Relaxed structures from a DFT study of interstitial O near the interface of amorphous Al2O3 on amorphous InGaZn4O7

They can include metastable forms and reference structures, such as a clean host or a free molecule. Learned potentials proposed many of the starting structures, and made any amorphous part.

A periodic cell (Al52Ga11In11O156Zn44, charge -2), relaxed in r2SCAN:
274
Lattice="11 0 0 0 11 0 0 0 25.5228" pbc="T T T"
O 4.398 6.241 0.097
Zn 2.463 6.31 0.082
O 8.671 7.716 0.242
Al 10.522 4.597 0.263
Zn 4.945 8.153 0.272
O 5.268 3.737 0.386
Ga 6.681 0.49 0.462
Zn 10.647 7.84 0.511
O 7.254 9.792 0.544
O 3.29 9.03 0.808
Zn 3.219 3.623 0.931
In 7.671 5.891 0.892
Zn 8.688 2.303 1.331
O 3.72 1.71 1.397
O 10.512 1.545 1.742
O 6.188 7.223 1.655
O 2.656 5.191 1.766
O 6.896 1.35 2.086
O 7.827 3.98 2.101
O 10.645 4.461 2.104
In 7.772 8.561 2.144
Zn 4.375 6.34 2.157
O 0.763 7.618 2.197
In 5.843 3.204 2.326
Zn 2.37 8.782 2.484
Zn 1.08 5.747 2.632
O 8.749 6.674 2.748
Zn 10.692 10.908 2.708
Ga 3.024 0.889 2.872
O 9.525 9.421 3.029
O 1.651 10.612 2.978
Zn 0.333 2.799 3.088
O 4.903 4.879 3.319
Zn 10.414 7.713 3.618
O 3.794 7.797 3.55
O 2.198 2.431 3.675
In 8.974 4.808 3.696
O 6.941 9.633 3.72
O 4.372 0.02 3.761
Zn 6.328 0.601 3.821
O 5.588 2.478 4.339
Zn 5.214 8.927 4.349
In 3.358 3.937 4.546
O 1.845 5.488 4.514
O 10.245 3.356 4.719
Ga 8.673 10.059 4.662
O 10.313 0.216 4.786
Zn 5.736 5.786 4.802
O 0.911 8.409 4.919
Zn 2.595 7.31 5.032
Zn 1.089 10.363 4.987
O 9.932 6.31 5.178
O 7.546 5.002 5.284
O 7.696 0.475 5.403
Zn 4.247 0.526 5.629
O 6.369 7.384 5.591
In 0.349 4.817 5.837
Zn 9.446 1.601 5.919
Ga 8.139 6.869 5.934
O 8.933 8.68 5.873
O 4.61 4.638 6.039
O 5.021 9.748 6.137
O 2.397 0.196 6.168
In 6.438 3.24 6.152
O 1.799 3.542 6.685
In 10.78 7.983 6.654
O 3.259 7.698 6.82
Zn 6.59 10.794 6.865
O 5.352 1.459 6.984
Zn 1.505 1.619 7.012
O 8.218 2.519 7.151
Zn 5.328 8.148 7.201
Zn 2.814 9.583 7.382
O 0.573 6.168 7.502
O 10.702 1.456 7.626
O 0.837 9.351 7.732
O 8.697 6.883 7.776
Zn 4.655 5.138 7.91
O 6.223 4.052 8.186
Zn 2.34 6.818 8.248
O 6.716 9.641 8.414
Zn 4.241 1.183 8.543
Ga 1.977 3.814 8.53
O 5.575 6.766 8.527
Zn 9.72 2.874 8.557
Zn 0.062 10.828 8.661
Zn 7.009 2.379 8.768
Zn 7.283 5.632 8.829
O 2.565 2.096 8.896
O 3.847 10.299 8.907
Zn 10.232 5.735 8.966
O 3.122 5.106 9.115
In 8.303 8.528 9.123
O 0.393 3.986 9.429
O 8.779 4.485 9.355
O 9.495 10.138 9.699
O 5.698 1.419 9.904
O 2.461 7.659 9.929
O 8.563 2.056 10.081
Zn 5.685 10.25 10.068
O 10.461 7.131 10.288
O 1.162 10.977 10.295
O 7.517 7.105 10.429
Zn 5.5 7.288 10.381
In 2.842 9.61 10.669
Ga 8.555 0.383 10.819
In 2.159 1.703 10.983
Ga 8.428 3.696 11.109
Ga 1.106 7.251 11.072
Zn 3.478 5.127 11.19
O 4.774 8.859 11.247
Ga 5.415 2.488 11.368
O 6.608 3.917 11.352
Zn 0.411 4.412 11.378
Zn 10.769 9.969 11.405
O 7.158 10.393 11.358
O 3.715 3.201 11.497
Zn 8.979 6.964 11.724
O 3.52 0.321 11.789
O 9.608 4.949 11.85
O 4.945 6.149 11.945
O 1.196 8.813 12.035
O 1.716 5.758 12.068
O 9.772 0.427 12.186
O 0.73 2.672 12.154
O 9.396 8.665 12.644
Zn 6.477 5.322 12.774
O 8.47 2.664 12.896
Zn 4.749 7.861 12.974
Zn 7.731 9.592 13.018
O 5.652 1.643 13.114
Ga 10.193 1.989 13.113
Al 4.142 0.548 13.393
O 8.013 6.252 13.611
Zn 0.011 8.589 13.685
Zn 9.682 5.308 13.801
O 3.025 7.55 13.874
Al 2.028 6.08 14.023
Ga 7.124 2.429 14.121
Zn 1.579 2.721 14.137
Zn 4.332 3.266 14.062
O 6.348 8.336 14.101
O 3.195 1.679 14.248
O 2.76 4.441 14.227
O 0.242 6.692 14.234
O 6.2 4.084 14.332
O 4.247 10.011 14.321
O 0.205 1.279 14.413
O 10.579 3.774 14.39
O 7.221 10.649 14.608
O 1.248 9.65 14.781
Al 2.868 8.953 14.922
Al 7.587 7.338 14.973
Al 5.792 9.782 15.27
Al 0.391 0.014 15.529
O 7.795 1.894 15.775
O 9.065 7.86 15.826
Al 8.142 0.188 15.984
O 4.376 5.704 15.998
O 1.851 6.015 15.978
O 9.741 10.45 15.954
Al 10.797 3.793 16.114
Al 2.991 4.438 16.145
Al 5.921 4.782 16.059
Al 0.227 6.731 16.066
O 4.615 3.239 16.161
O 6.871 6.374 16.239
O 1.531 3.25 16.25
O 5.347 0.175 16.574
O 10.13 5.441 16.593
O 3.203 8.498 16.572
O 6.378 8.9 16.691
O 1 0.511 17.016
O 7.405 4.152 16.969
O 0.374 8.232 17.049
Al 9.763 8.986 16.961
Al 4.869 1.795 17.153
O 9.872 2.86 17.208
Al 3.541 6.492 17.41
Al 1.672 1.981 17.529
Al 7.976 2.542 17.546
Al 8.548 5.38 17.532
O 7.76 10.99 17.721
Al 6.461 7.471 17.805
Al 1.966 8.739 17.843
O 3.092 4.736 17.922
O 3.329 1.541 17.997
Al 6.1 10.259 18.004
O 6.194 2.333 18.259
O 5.066 6.55 18.414
O 7.812 6.603 18.593
O 2.447 7.24 18.58
O 9.506 9.403 18.664
O 1.119 2.934 18.895
O 2.251 10.102 18.899
O 9.161 4.536 19.047
O 8.83 1.869 19.063
Al 10.227 3.058 19.067
O 6.03 8.814 19.063
Al 8.97 0.112 19.259
O 5.124 0.108 19.384
Al 3.369 0.39 19.374
Al 2.563 4.195 19.502
Al 5.74 3.044 19.814
O 1.176 5.315 20.022
Al 10.047 8.437 20.037
O 3.956 3.107 20.128
O 6.483 4.646 20.066
Al 5.254 5.915 20.059
O 0.777 8.438 20.133
Al 8.233 5.568 20.178
O 10.712 0.252 20.281
Al 2.063 6.993 20.291
O 9.487 6.873 20.454
Al 5.083 8.633 20.544
Al 1.224 10.164 20.508
O 3.613 5.59 20.567
O 7.772 10.801 20.55
O 2.518 0.407 20.942
O 10.526 3.053 20.868
O 3.368 8.329 20.913
Al 6.14 0.32 20.97
O 5.96 7.157 21.131
O 5.783 2.01 21.245
Al 0.589 4.356 21.356
O 9.489 9.103 21.571
Al 10.697 1.486 21.653
O 5.345 9.916 21.698
O 2.263 3.742 21.943
Al 4.152 2.723 21.984
O 8.373 5.539 22.031
O 1.892 6.704 22.076
Al 9.118 7.237 22.179
Al 8.474 10.429 22.218
Al 3.26 5.357 22.419
O 0.975 10.04 22.439
O 9.237 1.058 22.49
Al 3.034 8.054 22.716
Al 2.265 0.365 22.795
O 0.966 1.709 22.901
O 6.896 0.195 22.988
O 4.585 4.186 22.962
O 0.092 4.77 22.956
O 4.305 6.812 23.026
Al 6.067 7.195 23.014
O 3.83 1.295 23.052
O 7.736 7.843 23.067
O 7.398 3.198 23.207
O 10.509 7.483 23.252
O 3.403 9.723 23.449
Al 7.903 1.638 23.511
Al 7.971 4.731 23.533
Al 10.698 9.263 23.473
Al 5.199 10.328 23.468
Al 0.849 6.331 23.595
Al 1.456 3.478 23.716
O 9.063 9.883 23.877
O 2.297 5.161 24.001
O 6.573 5.752 24.144
O 2.038 7.784 24.247
O 5.868 8.73 24.169
Al 5.049 4.896 24.581
Al 7.82 8.838 24.607
O 2.76 2.828 24.799
O 2.143 0.294 24.912
O 5.123 0.332 25.023
Al 3.644 1.341 25.042
Al 2.205 9.445 24.984
O 0.243 3.186 25.096
O 8.889 4.791 25.109
O 8.074 1.46 25.245
O 0.375 9.451 25.166
O 0.353 6.092 25.415
Zn 0.625 1.369 25.508

A periodic cell (Al52Ga11In11O156Zn44), relaxed in r2SCAN:
274
Lattice="11 0 0 0 11 0 0 0 25.5228" pbc="T T T"
O 2.194 0.377 0.039
Al 3.641 1.406 0.059
O 8.577 7.726 0.149
Zn 0.519 1.306 0.221
O 5.589 3.965 0.165
Zn 4.943 8.293 0.237
Al 10.677 4.563 0.332
Zn 2.335 6.934 0.276
Ga 6.667 0.508 0.513
Zn 10.534 7.902 0.494
O 7.168 9.791 0.556
In 7.561 5.801 0.687
O 3.155 8.847 0.822
Zn 8.616 2.321 1.422
O 2.953 5.581 1.48
O 6.026 7.171 1.467
O 3.971 1.903 1.72
O 10.411 1.561 1.844
O 6.878 1.381 2.12
O 7.763 3.991 2.085
O 10.835 4.46 2.124
O 0.806 7.619 2.113
In 7.722 8.472 2.103
In 5.706 3.207 2.279
Zn 4.428 6.51 2.408
Zn 1.316 5.724 2.559
O 8.687 6.62 2.583
Zn 2.322 8.878 2.641
Zn 10.703 10.9 2.812
Ga 3.046 0.957 3.044
O 9.517 9.376 2.97
O 1.662 10.684 3.05
Zn 0.332 2.789 3.169
O 4.877 4.879 3.338
Zn 10.443 7.687 3.549
O 3.777 7.908 3.634
In 8.942 4.83 3.651
O 6.933 9.588 3.657
Zn 6.31 0.625 3.842
O 2.155 2.431 3.809
O 4.396 10.991 3.822
O 5.491 2.511 4.39
O 1.931 5.468 4.441
Zn 5.239 8.972 4.436
Ga 8.633 10.016 4.609
O 10.201 3.378 4.712
In 3.418 3.856 4.655
O 10.281 0.169 4.807
Zn 5.737 5.762 4.847
O 0.922 8.386 4.856
O 9.945 6.314 5.061
Zn 2.594 7.293 5.087
Zn 1.037 10.335 5.19
O 7.56 5.021 5.287
O 7.662 0.442 5.36
O 6.353 7.394 5.581
Zn 4.304 0.552 5.692
In 0.376 4.832 5.758
O 8.916 8.652 5.821
Zn 9.433 1.575 5.918
Ga 8.127 6.869 5.925
O 4.636 4.665 6.098
O 2.45 0.252 6.178
In 6.453 3.245 6.176
O 5.043 9.767 6.212
In 10.759 7.965 6.608
O 1.835 3.585 6.662
O 3.268 7.72 6.839
Zn 6.638 10.797 6.908
O 5.407 1.466 7.044
Zn 1.525 1.658 7.01
O 8.21 2.48 7.14
Zn 5.356 8.152 7.24
O 0.584 6.175 7.437
Zn 2.851 9.608 7.389
O 0.8 9.496 7.482
O 10.719 1.49 7.598
O 8.739 6.887 7.747
Zn 4.684 5.123 7.978
O 6.253 4.041 8.21
Zn 2.353 6.801 8.234
O 6.761 9.62 8.431
Zn 9.714 2.877 8.536
Ga 1.985 3.837 8.52
O 5.599 6.761 8.54
Zn 4.244 1.186 8.57
Zn 0.065 10.847 8.633
Zn 7.001 2.345 8.774
Zn 7.304 5.628 8.845
O 2.577 2.124 8.896
Zn 10.248 5.732 8.937
O 3.861 10.302 8.924
O 3.124 5.123 9.135
In 8.352 8.51 9.151
O 8.799 4.477 9.34
O 0.404 4.013 9.411
O 9.527 10.143 9.691
O 5.699 1.396 9.929
O 2.385 7.718 9.873
O 8.569 2.044 10.066
Zn 5.703 10.232 10.071
O 10.438 7.15 10.249
O 1.175 10.974 10.257
O 7.53 7.082 10.427
Zn 5.523 7.286 10.393
In 2.852 9.612 10.683
Ga 8.567 0.375 10.816
In 2.156 1.702 10.976
Ga 8.431 3.684 11.093
Ga 1.081 7.264 11.053
Zn 3.471 5.115 11.206
O 6.611 3.907 11.342
O 4.773 8.848 11.253
O 7.183 10.363 11.349
Ga 5.421 2.476 11.378
Zn 0.411 4.404 11.365
Zn 10.794 9.991 11.398
O 3.721 3.194 11.54
Zn 8.984 6.951 11.728
O 3.489 0.317 11.816
O 9.609 4.945 11.834
O 4.94 6.141 11.94
O 1.702 5.77 12.046
O 1.19 8.813 12.04
O 9.78 0.422 12.188
O 0.731 2.668 12.154
O 9.39 8.644 12.654
Zn 6.476 5.312 12.754
O 8.461 2.648 12.875
Zn 4.735 7.843 12.976
Zn 7.732 9.577 13.019
O 5.643 1.623 13.121
Ga 10.188 1.986 13.12
Al 4.126 0.534 13.415
O 8.001 6.23 13.611
Zn 0.009 8.585 13.68
Zn 9.668 5.285 13.783
O 3.008 7.529 13.867
Zn 4.307 3.272 14.005
Al 2.002 6.07 14.001
Ga 7.114 2.428 14.097
Zn 1.578 2.692 14.128
O 6.325 8.308 14.119
O 2.729 4.433 14.219
O 0.222 6.673 14.224
O 3.2 1.667 14.292
O 6.184 4.076 14.316
O 4.223 9.985 14.334
O 0.206 1.257 14.415
O 10.537 3.737 14.378
O 7.198 10.616 14.613
O 1.235 9.621 14.824
Al 2.855 8.916 14.93
Al 7.57 7.309 14.967
Al 5.773 9.748 15.264
Al 0.373 10.998 15.541
O 7.791 1.882 15.752
O 9.031 7.837 15.844
Al 8.123 0.175 15.968
Al 5.896 4.766 16.036
O 4.358 5.696 16.004
O 1.829 6.001 15.983
Al 0.198 6.705 16.048
O 9.717 10.431 15.951
O 4.59 3.25 16.133
Al 10.758 3.776 16.096
Al 2.969 4.43 16.128
O 1.494 3.252 16.248
O 6.85 6.36 16.25
O 5.311 0.154 16.565
O 10.095 5.422 16.572
O 3.184 8.406 16.576
O 6.328 8.889 16.722
O 7.392 4.146 16.96
Al 9.74 8.97 16.955
O 0.927 0.511 17.052
Al 4.84 1.791 17.082
O 0.336 8.189 17.059
O 9.852 2.855 17.224
Al 3.51 6.486 17.391
Al 1.622 1.985 17.507
Al 7.963 2.533 17.504
Al 8.508 5.405 17.493
O 7.722 0.001 17.717
Al 6.401 7.458 17.813
Al 1.929 8.65 17.825
O 3.297 1.557 17.943
O 3.064 4.716 17.925
Al 6.064 10.241 17.993
O 6.167 2.338 18.188
O 5.013 6.545 18.449
O 7.773 6.619 18.578
O 2.434 7.189 18.613
O 9.491 9.451 18.654
O 2.273 10.041 18.816
O 1.086 2.921 18.907
O 8.791 1.888 19.08
Al 10.187 3.079 19.073
O 9.157 4.58 19.055
O 5.959 8.813 19.111
Al 8.91 0.129 19.218
Al 3.362 0.359 19.245
O 5.113 0.144 19.353
Al 2.467 4.144 19.456
Al 5.747 3.112 19.696
Al 10.033 8.526 20.041
O 3.947 3.137 20.111
O 6.442 4.711 20.052
O 1.121 5.284 20.056
Al 8.201 5.638 20.125
Al 5.166 5.932 20.099
O 0.754 8.411 20.056
O 10.736 0.236 20.297
Al 2.017 6.935 20.306
O 9.376 7.011 20.438
Al 1.236 10.13 20.377
Al 5.004 8.672 20.6
O 7.764 10.784 20.56
O 3.539 5.621 20.674
O 2.481 0.407 20.787
Al 6.125 0.353 20.911
O 10.507 3.042 20.912
O 3.276 8.369 20.986
O 5.935 2.095 21.133
O 5.749 7.165 21.261
Al 0.506 4.386 21.419
Al 10.735 1.456 21.643
O 9.601 9.212 21.635
O 5.28 10 21.695
Al 4.312 2.657 21.843
O 2.111 3.749 22.026
O 8.339 5.602 21.978
O 1.778 6.696 22.126
Al 9.042 7.328 22.156
Al 8.437 10.474 22.229
O 1.157 9.798 22.334
O 9.235 1.143 22.5
Al 3.174 5.314 22.48
Al 2.417 0.33 22.572
Al 2.591 8.357 22.652
O 3.991 1.191 22.761
O 4.682 4.138 22.808
O 1.068 1.522 22.913
O 10.7 4.857 22.934
O 7.661 8.059 22.932
O 6.854 0.33 22.978
Al 6.059 7.274 23.079
Al 8.868 4.655 23.346
O 4.181 6.846 23.292
O 10.398 7.493 23.298
O 7.526 3.396 23.351
Al 10.651 9.287 23.407
Al 5.101 10.564 23.438
Al 7.908 1.684 23.539
O 3.278 9.915 23.558
Al 0.762 6.346 23.667
Al 1.65 3.243 23.783
O 9.022 9.973 23.885
Al 6.043 4.262 23.98
O 2.176 5.084 24.027
O 6.681 5.893 24.094
O 5.797 8.872 24.12
O 1.845 7.935 24.217
Al 7.757 8.926 24.575
O 3.064 2.802 24.757
O 4.197 6.599 24.764
O 5.073 0.469 25.085
O 0.378 3.133 25.074
O 9.058 4.718 25.131
O 0.29 9.619 25.117
Al 2.114 9.62 25.093
O 8.017 1.524 25.264
O 0.339 6.139 25.439
Zn 3.631 4.52 25.505

A periodic cell (Al52Ga11In11O156Zn44), relaxed in r2SCAN:
274
Lattice="11 0 0 0 11 0 0 0 25.5228" pbc="T T T"
Al 3.583 1.326 0.054
Zn 3.595 4.394 0.067
O 5.614 3.994 0.232
O 8.523 7.678 0.201
Zn 0.535 1.351 0.251
Zn 5.002 8.683 0.319
O 8.705 4.277 0.411
Al 10.639 4.565 0.421
Zn 2.22 6.97 0.396
Zn 10.483 7.861 0.428
Ga 6.595 0.423 0.499
O 6.992 9.667 0.57
In 7.237 5.837 0.689
O 3.134 8.861 0.781
O 2.983 5.59 1.442
O 5.817 7.278 1.387
Zn 8.581 2.192 1.512
O 3.906 1.86 1.709
O 10.431 1.511 1.875
O 6.728 1.224 2.116
O 0.861 7.593 2.13
In 7.704 8.393 2.14
O 10.879 4.483 2.211
In 5.677 3.099 2.383
Zn 4.413 6.493 2.443
O 7.744 3.561 2.567
Zn 1.37 5.688 2.614
O 8.165 6.391 2.575
Zn 2.38 8.904 2.644
Zn 10.714 10.844 2.824
O 9.532 9.281 2.981
Ga 3.03 0.945 3.088
O 1.66 10.664 3.061
Zn 0.315 2.768 3.21
O 4.891 4.85 3.357
In 8.917 4.795 3.706
Zn 10.62 7.757 3.651
O 3.773 7.901 3.655
O 6.951 9.518 3.691
Zn 6.303 0.493 3.838
O 2.151 2.431 3.833
O 4.382 10.925 3.802
O 5.302 2.44 4.515
O 1.98 5.479 4.477
Zn 5.225 8.955 4.485
Ga 8.645 9.992 4.625
In 3.425 3.837 4.732
O 10.277 0.14 4.806
O 10.238 3.358 4.793
Zn 5.785 5.765 4.84
O 9.957 6.323 4.946
O 0.974 8.4 4.949
Zn 2.635 7.291 5.135
O 7.65 0.424 5.34
Zn 1.044 10.362 5.287
O 7.586 5.04 5.407
O 6.363 7.412 5.602
Zn 4.37 0.668 5.653
In 0.392 4.86 5.758
O 8.953 8.644 5.837
Zn 9.454 1.605 5.89
Ga 8.14 6.88 5.953
O 4.673 4.705 6.121
O 2.514 0.329 6.157
In 6.45 3.266 6.214
O 5.013 9.809 6.233
O 1.881 3.623 6.669
In 10.771 8.012 6.701
O 3.321 7.735 6.869
Zn 6.647 10.807 6.919
Zn 1.551 1.695 7.005
O 5.465 1.472 7.118
O 8.211 2.461 7.132
Zn 5.412 8.177 7.269
Zn 2.971 9.662 7.331
O 0.602 6.199 7.427
O 0.856 9.588 7.437
O 10.743 1.522 7.581
O 8.806 6.921 7.76
Zn 4.707 5.143 7.999
Zn 2.387 6.818 8.242
O 6.255 4.031 8.256
O 6.766 9.585 8.409
Zn 9.707 2.887 8.513
Ga 2.008 3.858 8.533
Zn 4.25 1.202 8.598
O 5.637 6.765 8.56
Zn 0.104 10.893 8.637
Zn 6.992 2.313 8.772
O 2.59 2.144 8.913
Zn 7.312 5.618 8.879
Zn 10.263 5.741 8.948
O 3.885 10.317 8.941
O 3.143 5.145 9.152
In 8.361 8.521 9.205
O 8.817 4.479 9.334
O 0.421 4.04 9.407
O 9.564 10.157 9.663
O 2.369 7.742 9.869
O 5.711 1.381 9.963
O 8.576 2.046 10.052
Zn 5.703 10.231 10.065
O 10.443 7.167 10.254
O 1.186 10.992 10.269
O 7.545 7.067 10.447
Zn 5.54 7.29 10.412
In 2.858 9.622 10.683
Ga 8.589 0.375 10.792
In 2.169 1.715 10.993
Ga 8.441 3.681 11.089
Ga 1.084 7.277 11.063
Zn 3.479 5.126 11.22
O 6.623 3.919 11.335
O 4.777 8.851 11.255
O 7.241 10.286 11.277
Ga 5.436 2.488 11.388
Zn 0.425 4.409 11.365
Zn 10.809 10.004 11.407
O 3.736 3.206 11.558
Zn 9 6.947 11.748
O 3.497 0.321 11.816
O 9.621 4.94 11.831
O 1.71 5.781 12.045
O 4.949 6.147 11.951
O 1.204 8.827 12.049
O 9.776 0.428 12.182
O 0.733 2.674 12.155
O 9.414 8.65 12.651
Zn 6.489 5.315 12.755
O 8.457 2.646 12.863
Zn 4.739 7.85 12.981
Zn 7.755 9.585 13.002
O 5.654 1.615 13.116
Ga 10.187 1.991 13.123
Al 4.133 0.539 13.414
O 8.018 6.233 13.601
Zn 0.023 8.592 13.689
Zn 9.68 5.276 13.784
O 3.013 7.537 13.868
Zn 4.301 3.283 13.994
Al 2.005 6.079 14.006
Ga 7.116 2.428 14.095
Zn 1.576 2.683 14.139
O 6.351 8.323 14.091
O 2.712 4.433 14.213
O 0.222 6.67 14.215
O 3.205 1.672 14.286
O 6.181 4.075 14.303
O 4.233 9.985 14.323
O 0.213 1.237 14.4
O 10.521 3.711 14.377
O 7.22 10.637 14.582
O 1.245 9.623 14.839
Al 2.865 8.923 14.933
Al 7.585 7.317 14.952
Al 5.797 9.763 15.231
Al 0.369 10.997 15.549
O 7.801 1.889 15.741
O 9.054 7.819 15.837
O 9.716 10.416 15.944
Al 8.134 0.183 15.956
Al 5.888 4.772 16.023
O 4.351 5.707 15.973
O 1.829 6.022 15.979
Al 0.185 6.712 16.042
O 4.582 3.254 16.122
Al 10.747 3.759 16.096
Al 2.969 4.436 16.114
O 6.844 6.364 16.215
O 1.486 3.259 16.251
O 5.323 0.166 16.53
O 10.095 5.409 16.548
O 3.19 8.417 16.583
O 6.371 8.907 16.679
O 7.383 4.143 16.947
Al 9.732 8.964 16.966
O 0.896 0.531 17.06
Al 4.821 1.79 17.072
O 0.332 8.189 17.067
O 9.847 2.837 17.227
Al 3.499 6.507 17.366
Al 1.6 1.999 17.523
Al 7.944 2.526 17.507
Al 8.512 5.393 17.467
O 7.733 0.027 17.707
Al 6.41 7.472 17.773
Al 1.923 8.656 17.824
O 3.272 1.54 17.919
O 3.08 4.731 17.894
Al 6.071 10.259 17.957
O 6.15 2.329 18.177
O 5.015 6.568 18.404
O 7.779 6.62 18.533
O 2.419 7.196 18.615
O 9.47 9.435 18.664
O 2.214 10.04 18.835
O 1.077 2.934 18.931
O 9.166 4.586 19.03
O 8.758 1.912 19.095
Al 10.172 3.074 19.08
O 5.974 8.831 19.057
Al 8.925 0.146 19.231
Al 3.318 0.357 19.243
O 5.077 0.139 19.308
Al 2.539 4.188 19.442
Al 5.729 3.089 19.697
O 6.444 4.689 19.995
O 1.168 5.274 20.042
Al 5.193 5.935 20.044
O 3.932 3.095 20.067
Al 8.178 5.636 20.073
O 0.725 8.412 20.148
Al 9.996 8.51 20.062
O 10.66 0.254 20.252
Al 2.029 6.958 20.325
O 9.334 6.994 20.445
Al 1.173 10.147 20.415
Al 5.028 8.648 20.547
O 3.586 5.568 20.623
O 7.743 10.807 20.553
O 2.43 0.429 20.788
Al 6.089 0.353 20.846
O 10.485 3.024 20.954
O 3.302 8.333 20.967
O 5.88 2.072 21.134
O 5.851 7.162 21.16
Al 0.65 4.292 21.368
O 9.51 9.18 21.646
O 5.282 9.99 21.639
Al 10.731 1.403 21.676
Al 4.206 2.643 21.834
O 8.336 5.493 21.913
O 2.258 3.708 22.037
O 1.841 6.626 22.128
Al 9.022 7.241 22.179
Al 8.378 10.46 22.227
O 0.915 10.091 22.364
O 9.229 1.104 22.547
Al 3.304 5.329 22.504
Al 2.329 0.324 22.587
Al 2.963 8.056 22.743
O 3.943 1.146 22.765
O 4.737 4.069 22.82
O 1.052 1.638 22.934
O 10.848 4.788 22.855
O 6.818 0.307 22.999
Al 9.031 4.388 23.012
O 7.636 7.89 23.001
O 4.207 6.823 23.144
Al 5.962 7.216 23.051
O 10.431 7.456 23.26
O 7.585 3.321 23.38
Al 10.585 9.282 23.362
Al 5.044 10.559 23.365
O 3.231 9.833 23.473
Al 7.899 1.597 23.603
Al 0.822 6.327 23.656
Al 1.65 3.269 23.8
O 8.931 9.913 23.897
Al 6.078 4.198 23.984
O 2.279 5.074 24.075
O 5.743 8.86 24.056
O 6.51 5.875 24.169
O 1.93 7.841 24.222
Al 7.692 8.832 24.565
O 9.298 4.886 24.698
O 3.055 2.748 24.771
Al 2.069 9.558 24.995
O 4.996 0.367 25.081
O 0.396 3.172 25.143
O 0.256 9.491 25.081
O 7.983 1.413 25.322
O 2.125 0.324 25.459
O 0.355 6.123 25.461
